Relaxed point defects in PdN6O14 (P21/c)

Each is one defect in a periodic cell, named by the atoms that it adds and removes. Nearby atoms may have rearranged, and its site needn't be the most stable one. Unless it was free, the lattice is the bulk crystal's, which may come from another functional.

O in place of one Pd atom (N24O57Pd3, charge -2), loosely relaxed in r2SCAN+rVV10:
84
Lattice="-6.4923 0 -8.2878 8.3128 -7.3992 -0.2646 -8.3128 -7.3992 0.2646" pbc="T T T"
N -0.722 -5.801 -8.47
N -4.128 -8.981 -8.265
Pd -6.426 -7.378 -8.252
O -1.813 -5.241 -8.269
N -12.254 -8.953 -8.071
O -9.936 -5.505 -7.863
O -0.3 -6.747 -7.751
O -8.623 -9.874 -7.684
O -0.629 -9.825 -7.623
O -8.19 -6.754 -7.532
O -4.702 -1.884 -7.359
O -4.735 -9.373 -7.247
O -7.184 -11.357 -6.934
O -7.4 -3.923 -6.893
N -4.415 -11.735 -6.837
N -8.028 -10.488 -6.769
N -4.508 -3.882 -6.788
O -5.511 -13.689 -6.715
O -5.482 -6.439 -6.744
N -8.22 -3.066 -6.572
O -3.454 -4.097 -6.479
O -3.395 -11.838 -6.391
O -2.484 -7.626 -6.23
O -10.558 -7.763 -6.145
N -1.373 -7.597 -6.094
N -9.493 -7.783 -5.792
N 2.535 -6.682 -5.815
O -0.105 -10.169 -5.564
O -8.391 -10.137 -5.553
O 1.718 -7.565 -5.582
N -5.833 -6.867 -5.546
O -6.61 -7.817 -5.439
O -0.742 -5.618 -5.333
O 3.203 -6.094 -4.86
O -8.902 -5.811 -4.886
O -5.593 -10.488 -4.687
O -5.602 -3.109 -4.721
O -5.317 -6.256 -4.594
O -4.01 -1.641 -4.48
N -1.438 -5.179 -4.382
N -1.298 -12.776 -4.207
O -3.938 -9.139 -4.244
Pd -7.423 -11.058 -4.051
O -2.562 -5.591 -4.108
N -5.057 -9.558 -3.95
N -5.061 -2.113 -4.049
O -2.421 -13.199 -3.935
Pd -7.346 -3.75 -3.942
O -9.72 -8.577 -3.688
O -0.926 -4.219 -3.663
O -1.259 -8.484 -3.574
O -0.795 -11.815 -3.478
O 2.666 -9.123 -3.288
O -5.72 -9.152 -2.962
N 2.892 -6.8 -2.988
O 0.095 -6.926 -2.82
O 1.821 -4.584 -2.804
N -9.04 -8.237 -2.734
N -0.658 -7.888 -2.667
O -8.016 -7.621 -2.644
O 3.866 -6.634 -2.455
O -6.309 -4.709 -2.499
N -5.109 -7.162 -2.225
O -3.996 -7.085 -2.175
O -3.052 -10.641 -1.89
O -3.05 -2.878 -1.928
N 1.409 -4.243 -1.586
N 1.698 -11.742 -1.538
N -2.024 -10.819 -1.489
O 0.652 -3.289 -1.457
O -0.886 -8.344 -1.444
N -2.061 -2.974 -1.378
O 0.87 -10.86 -1.339
O -1.393 -1.062 -1.228
O -1.87 -5.581 -1.099
O -1.782 -12.844 -0.881
O 1.851 -7.989 -0.663
O 1.863 -4.941 -0.666
O -0.402 -0.821 -0.516
O 3.426 -9.46 -0.379
O -5.986 -4.964 -0.386
O -5.927 -7.795 -0.25
O -4.885 -9.726 -0.201
N -2.359 -5.903 -0.014

O in place of one Pd atom (N24O57Pd3, charge -1, atomic moments summing to 0.8 μB), loosely relaxed in r2SCAN+rVV10:
84
Lattice="-6.4923 0 -8.2878 8.3128 -7.3992 -0.2646 -8.3128 -7.3992 0.2646" pbc="T T T"
N -4.227 -8.944 -8.226
N -11.902 -9.043 -8.098
O -1.657 -5.152 -8.115
O -0.539 -7.043 -7.999
O -9.937 -5.334 -7.854
O -8.384 -6.842 -7.615
O -8.825 -2.628 -7.609
O -8.95 -9.722 -7.549
O -4.197 -1.95 -7.282
O -4.835 -9.325 -7.205
N -4.558 -11.706 -6.938
O -7.394 -11.14 -6.924
O -7.274 -4.032 -6.937
N -4.455 -4.046 -6.947
O -5.634 -6.466 -6.821
O -5.789 -13.539 -6.711
N -8.281 -10.336 -6.681
N -8.108 -3.158 -6.726
O -3.521 -4.425 -6.472
O -3.588 -11.824 -6.399
O -2.507 -7.715 -6.191
N -1.393 -7.644 -6.128
N 2.478 -6.705 -5.852
O -0.021 -10.116 -5.779
O -10.751 -7.556 -5.802
N -9.644 -7.615 -5.681
O 1.688 -7.6 -5.589
N -5.993 -6.845 -5.603
O -6.81 -7.761 -5.474
O -8.619 -10.058 -5.439
O -0.783 -5.638 -5.332
O -8.867 -5.691 -4.948
O -5.512 -3.054 -4.808
O -4.96 -13.686 -4.71
O -5.46 -6.232 -4.67
O -5.752 -10.413 -4.638
N -1.498 -5.247 -4.377
O -3.707 -1.919 -4.35
N -1.242 -12.624 -4.259
Pd 0.758 -3.642 -4.299
O -4.102 -9.079 -4.161
O -2.605 -5.71 -4.108
Pd -7.28 -3.623 -4.061
N -4.868 -2.2 -4.041
O -2.345 -13.062 -3.939
N -5.248 -9.453 -3.921
O -0.74 -11.635 -3.587
O -1.251 -8.629 -3.647
O -1.037 -4.275 -3.634
O 2.849 -9.152 -3.307
O -9.336 -8.373 -3.315
N 2.949 -6.82 -3.089
O -5.968 -8.96 -3.012
O 0.035 -7.037 -2.857
O 1.755 -4.623 -2.867
N -0.717 -8.001 -2.724
O -6.243 -4.548 -2.6
O 3.875 -6.602 -2.497
N -8.704 -7.835 -2.445
O -7.928 -6.935 -2.372
O -3.931 -7.138 -2.313
N -5.029 -7.147 -2.101
O -2.9 -10.632 -1.928
O -3.362 -3.282 -1.752
N 1.714 -11.676 -1.63
N 1.409 -4.378 -1.61
O -1.017 -8.422 -1.496
O 0.846 -10.845 -1.388
O 0.611 -3.483 -1.368
N -2.293 -3.368 -1.435
N -2.009 -10.787 -1.28
O -0.688 -1.179 -1.105
O -1.78 -5.438 -0.998
O -1.803 -12.957 -0.915
O 1.963 -5.102 -0.764
O 1.712 -8.026 -0.694
O -4.995 -9.909 -0.586
O -5.968 -4.93 -0.498
O 3.373 -9.367 -0.277
O 0.094 -0.701 -0.273
N 5.748 -5.896 -0.218
O -5.25 -7.797 -0.026
Pd -0.083 -7.447 -0.012
N -2.4 -5.833 0.029

O in place of one N atom (N23O57Pd4, charge +1), loosely relaxed in r2SCAN+rVV10:
84
Lattice="-6.4923 0 -8.2878 8.3128 -7.3992 -0.2646 -8.3128 -7.3992 0.2646" pbc="T T T"
N -4.191 -8.941 -8.275
Pd -6.5 -7.415 -8.272
O -1.558 -5.352 -8.271
N -12.479 -8.911 -8.006
O -9.895 -5.364 -7.996
O 0.01 -6.822 -7.91
O -8.593 -9.858 -7.596
O -8.303 -6.805 -7.6
O -8.576 -2.482 -7.61
O -4.849 -9.345 -7.285
O -4.842 -1.937 -7.304
O -5.544 -13.805 -6.866
N -4.434 -4.168 -6.893
N -4.456 -11.549 -6.81
O -7.26 -11.439 -6.85
O -5.528 -6.432 -6.825
O -7.25 -4.058 -6.834
N -8.033 -10.505 -6.685
N -8.019 -3.117 -6.692
O -3.41 -11.686 -6.463
O -3.39 -4.306 -6.529
O -2.166 -7.953 -6.097
N 2.412 -6.793 -5.912
O -10.435 -8.003 -5.795
O 1.662 -7.759 -5.792
O -0.027 -10.099 -5.738
N -1.133 -7.796 -5.713
N -5.853 -6.827 -5.606
O -8.349 -10.113 -5.461
O -6.631 -7.761 -5.454
N -9.406 -7.879 -5.389
O -0.752 -5.643 -5.259
O 2.902 -6.136 -4.986
O -8.97 -5.584 -4.943
O -5.581 -10.529 -4.663
O -5.294 -6.188 -4.689
O -5.569 -3.181 -4.698
N -1.395 -12.546 -4.288
O -3.983 -9.089 -4.295
N -1.418 -5.217 -4.282
Pd 0.925 -3.703 -4.256
O -4.095 -1.663 -4.147
O -2.515 -12.971 -4.031
N -5.081 -9.536 -3.979
O -2.524 -5.641 -3.958
Pd -7.393 -3.693 -4.016
N -5.199 -2.158 -3.981
O -0.912 -11.558 -3.567
O -1.236 -8.56 -3.599
O -0.889 -4.249 -3.576
O 2.261 -9.156 -3.397
O -9.573 -8.633 -3.344
O -5.772 -9.105 -3.017
O 0.155 -7.027 -2.839
O 1.878 -4.67 -2.779
N -0.648 -7.936 -2.682
O 3.045 -7.097 -2.69
O -8.207 -7.064 -2.614
O 4.222 -7.096 -2.46
N -5.34 -6.997 -2.519
O -6.458 -4.665 -2.537
N -8.988 -7.988 -2.433
O -4.288 -6.862 -2.183
O -3.137 -10.557 -1.791
O -3.132 -3.182 -1.816
N 1.54 -11.673 -1.575
N 1.566 -4.271 -1.57
N -2.078 -10.672 -1.47
O -0.979 -8.335 -1.468
N -2.068 -3.3 -1.516
O -0.981 -0.983 -1.485
O 0.753 -10.753 -1.404
O 0.776 -3.35 -1.396
O -1.599 -12.797 -1.007
O -1.608 -5.403 -0.977
O 2.124 -12.313 -0.673
O 1.779 -7.975 -0.697
O 2.148 -4.907 -0.653
O -6.51 -7.947 -0.438
O 3.394 -9.388 -0.324
N 6.019 -5.818 -0.308
O -4.874 -9.331 -0.029
N -2.304 -5.82 -0.012
Pd -8.314 -7.383 0.23

O in place of one N atom (N23O57Pd4, charge -1, atomic moments summing to 1.7 μB), loosely relaxed in r2SCAN+rVV10:
84
Lattice="-6.4923 0 -8.2878 8.3128 -7.3992 -0.2646 -8.3128 -7.3992 0.2646" pbc="T T T"
Pd -6.516 -7.408 -8.281
N -4.266 -9.049 -8.156
O -1.507 -5.251 -8.212
N -12.483 -8.955 -7.98
O -9.938 -5.361 -8.047
O 0.036 -6.763 -7.92
O -8.324 -6.774 -7.658
O -8.619 -2.4 -7.691
O -8.562 -9.839 -7.635
O -4.872 -1.982 -7.295
O -4.989 -9.461 -7.211
O -7.318 -4.018 -6.964
O -5.52 -13.84 -6.854
O -7.247 -11.419 -6.857
N -4.536 -11.64 -6.774
O -5.546 -6.471 -6.784
N -4.482 -4.11 -6.758
N -8.084 -3.081 -6.784
N -8.03 -10.489 -6.709
O -3.475 -11.759 -6.454
O -3.422 -4.245 -6.435
O -2.189 -7.958 -6.107
N 2.391 -6.744 -5.865
O -0.112 -10.115 -5.831
O -10.555 -7.993 -5.817
N -1.137 -7.827 -5.758
O 1.659 -7.717 -5.71
N -5.874 -6.833 -5.565
O -8.381 -10.113 -5.494
N -9.502 -7.834 -5.483
O -6.704 -7.71 -5.367
O -0.726 -5.68 -5.264
O -9.139 -5.658 -5.051
O 2.831 -6.004 -4.991
O -5.685 -3.16 -4.807
O -5.251 -6.213 -4.665
O -5.616 -10.477 -4.626
Pd 0.85 -11.093 -4.358
O -3.832 -2.097 -4.394
N -1.494 -12.614 -4.345
O -3.983 -9.08 -4.257
N -1.42 -5.25 -4.31
Pd 0.879 -3.661 -4.244
O -2.596 -13.042 -4.012
O -2.524 -5.702 -4.007
N -4.985 -2.346 -4.016
N -5.093 -9.507 -3.933
O -0.976 -11.626 -3.66
O -1.19 -8.588 -3.644
O -0.938 -4.259 -3.611
O -9.512 -8.603 -3.38
O 2.799 -9.325 -3.256
O -5.753 -9.066 -2.958
O 0.227 -7.076 -2.891
N -0.603 -7.954 -2.725
O -8.198 -6.991 -2.653
O 1.827 -4.595 -2.749
O -6.511 -4.646 -2.595
N -8.946 -7.944 -2.472
N -5.375 -6.898 -2.545
O 3.736 -6.743 -2.291
O -4.335 -6.737 -2.173
O 4.737 -7.42 -2.09
O -3.137 -3.019 -1.855
O -3.18 -10.582 -1.815
N 1.491 -11.66 -1.637
N -2.101 -10.669 -1.544
O 0.716 -10.727 -1.47
O -0.978 -8.313 -1.514
N 1.492 -4.215 -1.542
N -2.087 -3.176 -1.52
O -0.913 -0.953 -1.523
O 0.676 -3.311 -1.371
O -1.688 -5.395 -1.071
O -1.585 -12.714 -0.994
O 2.05 -12.31 -0.725
O 1.78 -8.064 -0.594
O 2.072 -4.836 -0.619
O -6.477 -7.975 -0.407
N 6.05 -5.74 -0.282
O 3.331 -9.525 -0.132
N -2.344 -5.808 -0.086
O -4.875 -9.394 0.024
Pd -8.291 -7.377 0.229

O in place of one N atom (N23O57Pd4, charge -3), loosely relaxed in r2SCAN+rVV10:
84
Lattice="-6.4923 0 -8.2878 8.3128 -7.3992 -0.2646 -8.3128 -7.3992 0.2646" pbc="T T T"
N -4.103 -8.937 -8.354
O -1.604 -5.395 -8.353
Pd -6.476 -0.057 -8.222
O -11.528 -9.736 -8.094
N -4.302 -1.828 -8.063
O -9.806 -5.227 -8.047
O 0.087 -6.686 -7.886
O -8.709 -9.7 -7.668
O -8.324 -6.795 -7.732
O -8.416 -2.494 -7.678
O -4.695 -9.433 -7.403
O -7.373 -11.337 -7.065
O -5.001 -2.213 -7.097
O -5.529 -6.533 -6.919
O -7.23 -4.144 -6.858
N -8.132 -10.41 -6.814
O -5.454 -14.026 -6.693
N -7.978 -3.177 -6.734
N -4.548 -4.439 -6.509
O -2.013 -8.065 -6.42
O -3.439 -4.533 -6.411
N -0.962 -7.943 -6.053
O -0.057 -10.205 -5.798
O -10.65 -7.945 -5.837
N 2.568 -7.086 -5.772
N -5.991 -6.725 -5.682
O -8.408 -10.093 -5.563
O 1.644 -7.878 -5.605
N -9.566 -7.836 -5.579
O -6.783 -7.634 -5.478
O -0.962 -5.56 -5.365
N -4.911 -11.422 -5.272
O -3.723 -11.174 -5.318
O -3.822 -8.129 -5.092
O -9.087 -5.758 -5.051
O 3.312 -6.671 -4.85
O -5.553 -5.937 -4.832
O -5.631 -10.493 -4.667
O -5.627 -3.219 -4.598
N -1.542 -5.121 -4.358
N -1.435 -12.786 -4.307
O -3.903 -1.961 -4.171
Pd -7.412 -11.099 -4.123
O -3.913 -8.916 -4.136
O -2.67 -5.457 -3.984
Pd -7.469 -3.771 -4
O -2.454 -13.346 -3.924
N -5.055 -2.297 -3.878
O -0.995 -11.751 -3.651
O -1.143 -8.711 -3.719
O -0.914 -4.208 -3.646
O -9.482 -8.645 -3.319
O 2.606 -9.22 -3.188
O 0.089 -7.045 -2.996
O 1.848 -4.718 -2.921
O -5.359 -8.092 -2.809
N -0.648 -8.015 -2.819
N 2.98 -7.032 -2.685
O -8.108 -7.097 -2.58
O -6.589 -4.7 -2.485
N -8.923 -7.993 -2.407
O 4.021 -6.892 -2.301
O -3.198 -10.184 -2.08
N -4.779 -7.323 -2.055
O -3.56 -7.289 -1.931
O -3.154 -3.26 -1.865
N 1.523 -4.336 -1.697
N -2.054 -3.332 -1.678
N -2.208 -10.468 -1.634
O -0.97 -8.377 -1.591
O 0.817 -3.336 -1.551
N 1.325 -11.721 -1.535
O 0.574 -10.742 -1.451
O -0.975 -0.939 -1.452
O -1.725 -12.887 -1.176
O -1.534 -5.333 -1.043
O 1.763 -8.011 -0.794
O 1.972 -5.028 -0.771
O 1.746 -12.385 -0.589
O 3.548 -9.198 -0.419
N 6.002 -5.818 -0.403
O -6.544 -8.233 -0.233
Pd -0.022 -7.429 -0.117
N -2.259 -5.748 -0.094
